Relaxed structures from a DFT study of acetic acid adsorbed on amorphous InGaZnO4 with 6.9 OH per nm²

They can include metastable forms and reference structures, such as a clean host or a free molecule. Learned potentials proposed many of the starting structures, and made any amorphous part.

A slab (C2Ga12H18In12O57Zn12), relaxed in r2SCAN+rVV10 with the first 49 atoms held:
113
Lattice="10.829 0 0 0.3179 10.7511 0 0 0 33" pbc="T T F"
H 6.159 1.301 5.038
H 9.985 6.903 5
O 6.706 1.677 5.732
H 1.831 8.44 5.737
O 10.09 6.826 5.95
H 6.772 5.285 6.134
O 8.868 9.608 6.05
O 2.513 8.651 6.381
H 3.297 10.146 6.561
Zn 3.717 7.121 6.902
Zn 6.086 3.032 7.03
O 6.423 4.947 6.963
O 2.601 5.678 7.016
In 7.698 0.346 7.124
Zn 0.766 6.134 7.088
Ga 9.493 8.29 7.071
O 3.888 10.652 7.162
O 5.386 7.717 7.442
O 4.489 2.702 8.114
O 0.259 7.92 8.051
O 1.716 3.176 8.243
Zn 1.709 9.127 8.236
Ga 4.83 9.322 8.173
O 7.258 2.042 8.269
In 2.622 1.39 8.402
H 9.552 5.044 8.396
O 10.501 5.272 8.447
O 8.415 7.617 8.45
O 6.345 10.305 8.376
In 3.377 4.463 8.578
In 6.727 6.307 8.645
O 9.246 10.389 8.787
O 0.994 0.127 8.881
O 3.435 8.629 9.243
In 5.629 1.426 9.6
O 8.09 4.944 9.619
O 4.987 5.459 9.582
Ga 10.218 0.599 9.681
O 9.913 2.411 9.734
Zn 8.079 2.971 9.749
In 10.23 7.105 9.838
In 7.68 9.351 9.783
In 0.573 3.853 9.89
O 3.678 0.929 10.12
O 2.184 5.177 10.183
Zn 4.381 7.154 10.381
O 6.287 7.765 10.385
O 6.467 2.804 10.964
Zn 2.419 8.977 10.968
O 0.574 8.489 10.89
O 6.606 0.084 10.98
O 1.533 2.349 11.104
O 10.384 5.513 11.206
Zn 5.681 4.582 11.292
O 8.779 8.322 11.43
O 9.964 0.337 11.522
Ga 8.674 4.928 11.483
Ga 2.899 1.196 11.859
O 3.313 7.323 11.909
Ga 7.135 7.541 12.069
Ga 10.29 9.333 12.082
O 7.173 5.719 12.209
O 8.87 3.246 12.27
In 2.316 5.436 12.27
O 3.05 10.107 12.324
In 10.746 2.186 12.431
In 6.593 1.314 12.576
O 4.256 4.604 12.65
O 4.468 1.633 12.854
Zn 4.123 8.628 13.133
O 6.029 8.506 13.175
O 1.645 1.351 13.442
O 1.015 4.087 13.505
Ga 4.712 3.224 13.738
O 1.323 6.638 13.806
O 10.834 9.64 13.824
O 6.587 2.974 13.972
O 7.443 0.107 14.116
Ga 8.427 3.352 14.163
Zn 1.927 10.309 14.168
O 9.167 5.04 14.316
H 1.884 7.297 14.269
O 8.425 7.97 14.385
O 9.835 2.124 14.467
Ga 7.07 9.214 14.519
Zn 9.286 0.327 14.733
Ga 0.231 5.373 14.697
O 2.941 8.696 14.728
In 1.47 2.567 15.083
Zn 10.333 8.424 15.228
O 3.615 3.123 15.258
Ga 8.523 6.406 15.363
H 3.404 8.768 15.57
O 10.295 6.677 15.935
O 1.456 0.675 16.014
H 3.87 3.712 15.978
H 6.639 1.22 16.091
O 6.13 8.958 16.072
O 0.895 4.279 16.168
O 7.979 3.477 16.279
O 7.064 6.299 16.447
O 9.994 10.038 16.353
H 0.68 0.415 16.53
H 6.598 7.159 16.48
C 6.83 3.227 16.692
H 6.404 5.117 16.728
H 6.071 9.718 16.654
O 5.962 4.159 16.934
H 0.319 4.289 16.939
C 6.391 1.827 16.966
H 9.344 9.954 17.054
H 5.327 1.771 17.183
H 6.965 1.452 17.817

A slab (C2Ga12H18In12O57Zn12), relaxed in r2SCAN+rVV10 with the first 49 atoms held:
113
Lattice="10.829 0 0 0.3179 10.7511 0 0 0 33" pbc="T T F"
H 6.159 1.301 5.038
H 9.985 6.903 5
O 6.706 1.677 5.732
H 1.831 8.44 5.737
O 10.09 6.826 5.95
H 6.772 5.285 6.134
O 8.868 9.608 6.05
O 2.513 8.651 6.381
H 3.297 10.146 6.561
Zn 3.717 7.121 6.902
Zn 6.086 3.032 7.03
O 6.423 4.947 6.963
O 2.601 5.678 7.016
In 7.698 0.346 7.124
Zn 0.766 6.134 7.088
Ga 9.493 8.29 7.071
O 3.888 10.652 7.162
O 5.386 7.717 7.442
O 4.489 2.702 8.114
O 0.259 7.92 8.051
O 1.716 3.176 8.243
Zn 1.709 9.127 8.236
Ga 4.83 9.322 8.173
O 7.258 2.042 8.269
In 2.622 1.39 8.402
H 9.552 5.044 8.396
O 10.501 5.272 8.447
O 8.415 7.617 8.45
O 6.345 10.305 8.376
In 3.377 4.463 8.578
In 6.727 6.307 8.645
O 9.246 10.389 8.787
O 0.994 0.127 8.881
O 3.435 8.629 9.243
In 5.629 1.426 9.6
O 8.09 4.944 9.619
O 4.987 5.459 9.582
Ga 10.218 0.599 9.681
O 9.913 2.411 9.734
Zn 8.079 2.971 9.749
In 10.23 7.105 9.838
In 7.68 9.351 9.783
In 0.573 3.853 9.89
O 3.678 0.929 10.12
O 2.184 5.177 10.183
Zn 4.381 7.154 10.381
O 6.287 7.765 10.385
O 6.467 2.804 10.964
Zn 2.419 8.977 10.968
O 0.568 8.507 10.876
O 6.583 0.074 10.974
O 1.544 2.358 11.104
O 10.392 5.541 11.213
Zn 5.661 4.566 11.309
Ga 8.673 4.974 11.435
O 8.768 8.32 11.43
O 9.951 0.352 11.518
Ga 2.9 1.194 11.864
O 3.299 7.308 11.904
Ga 7.127 7.535 12.079
Ga 10.272 9.345 12.062
O 8.899 3.308 12.218
O 7.181 5.711 12.22
In 2.319 5.398 12.284
O 3.076 10.095 12.324
In 10.755 2.192 12.436
In 6.538 1.276 12.591
O 4.263 4.583 12.685
O 4.456 1.65 12.871
Zn 4.117 8.593 13.139
O 6.021 8.462 13.218
O 1.623 1.321 13.427
O 0.921 4.033 13.497
Ga 4.711 3.221 13.816
O 10.839 9.625 13.792
O 1.433 6.492 13.911
O 7.462 0.043 14.036
O 6.595 2.927 14.034
Ga 8.396 3.338 14.025
Zn 1.921 10.275 14.145
H 1.948 7.206 14.342
O 9.747 2.101 14.439
O 8.438 7.9 14.385
Ga 7.109 9.174 14.526
O 9.091 4.902 14.646
Zn 9.263 0.3 14.724
O 2.94 8.666 14.738
Ga 0.235 5.279 14.786
In 1.485 2.504 15.097
Zn 10.39 8.41 15.186
O 3.577 3.039 15.273
Ga 8.588 6.436 15.505
H 3.372 8.794 15.588
O 10.396 6.691 15.92
O 1.42 0.587 15.974
H 3.624 3.743 15.959
O 0.742 4.109 16.231
O 6.303 9.073 16.172
O 9.977 9.997 16.323
H 0.655 0.332 16.507
O 5.251 5.195 16.452
H 6.112 5.776 16.594
H 6.195 9.931 16.592
H 1.404 4.514 16.814
O 7.291 6.549 16.777
H 6.972 7.477 16.773
H 9.322 9.899 17.017
O 3.195 4.947 17.158
C 4.241 5.59 17.183
H 4.737 7.656 17.407
C 4.415 6.816 18.027
H 3.485 7.049 18.536
H 5.209 6.645 18.757

A slab (Ga12H14In12O55Zn12), relaxed in r2SCAN+rVV10 with the first 49 atoms held:
105
Lattice="10.829 0 0 0.3179 10.7511 0 0 0 29" pbc="T T F"
H 6.159 1.301 5.038
H 9.985 6.903 5
O 6.706 1.677 5.732
H 1.831 8.44 5.737
O 10.09 6.826 5.95
H 6.772 5.285 6.134
O 8.868 9.608 6.05
O 2.513 8.651 6.381
H 3.297 10.146 6.561
Zn 3.717 7.121 6.902
Zn 6.086 3.032 7.03
O 6.423 4.947 6.963
O 2.601 5.678 7.016
In 7.698 0.346 7.124
Zn 0.766 6.134 7.088
Ga 9.493 8.29 7.071
O 3.888 10.652 7.162
O 5.386 7.717 7.442
O 4.489 2.702 8.114
O 0.259 7.92 8.051
O 1.716 3.176 8.243
Zn 1.709 9.127 8.236
Ga 4.83 9.322 8.173
O 7.258 2.042 8.269
In 2.622 1.39 8.402
H 9.552 5.044 8.396
O 10.501 5.272 8.447
O 8.415 7.617 8.45
O 6.345 10.305 8.376
In 3.377 4.463 8.578
In 6.727 6.307 8.645
O 9.246 10.389 8.787
O 0.994 0.127 8.881
O 3.435 8.629 9.243
In 5.629 1.426 9.6
O 8.09 4.944 9.619
O 4.987 5.459 9.582
Ga 10.218 0.599 9.681
O 9.913 2.411 9.734
Zn 8.079 2.971 9.749
In 10.23 7.105 9.838
In 7.68 9.351 9.783
In 0.573 3.853 9.89
O 3.678 0.929 10.12
O 2.184 5.177 10.183
Zn 4.381 7.154 10.381
O 6.287 7.765 10.385
O 6.467 2.804 10.964
Zn 2.419 8.977 10.968
O 0.566 8.503 10.88
O 6.587 0.078 10.97
O 1.538 2.36 11.116
O 10.4 5.537 11.212
Zn 5.675 4.577 11.29
Ga 8.679 4.977 11.435
O 8.77 8.32 11.437
O 9.963 0.343 11.522
Ga 2.893 1.193 11.862
O 3.296 7.318 11.902
Ga 7.123 7.545 12.086
Ga 10.28 9.337 12.08
O 8.908 3.297 12.194
O 7.184 5.716 12.214
In 2.301 5.431 12.278
O 3.045 10.109 12.325
In 10.753 2.178 12.443
In 6.532 1.258 12.598
O 4.258 4.609 12.656
O 4.445 1.653 12.882
Zn 4.098 8.613 13.148
O 5.999 8.489 13.178
O 1.633 1.341 13.452
O 0.959 4.067 13.527
Ga 4.732 3.245 13.76
O 1.325 6.591 13.834
O 10.812 9.622 13.823
O 6.597 2.937 14.012
Ga 8.398 3.349 13.998
O 7.423 0.037 14.064
Zn 1.895 10.298 14.183
H 1.86 7.278 14.286
O 9.736 2.106 14.438
O 8.369 7.918 14.434
O 9.111 4.925 14.55
Ga 7.021 9.176 14.559
Zn 9.226 0.305 14.726
Ga 0.198 5.356 14.748
O 2.917 8.693 14.734
In 1.502 2.568 15.089
Zn 10.271 8.415 15.226
O 3.621 3.185 15.272
Ga 8.459 6.385 15.488
H 3.397 8.769 15.566
H 3.706 3.943 15.86
O 10.283 6.677 15.942
O 1.418 0.682 16.01
O 6.044 9.062 16.088
O 0.966 4.288 16.184
O 9.961 10.038 16.345
H 0.643 0.433 16.532
O 7.054 6.096 16.546
H 5.962 9.897 16.555
H 6.577 6.928 16.671
H 0.495 4.335 17.021
H 9.315 9.967 17.052
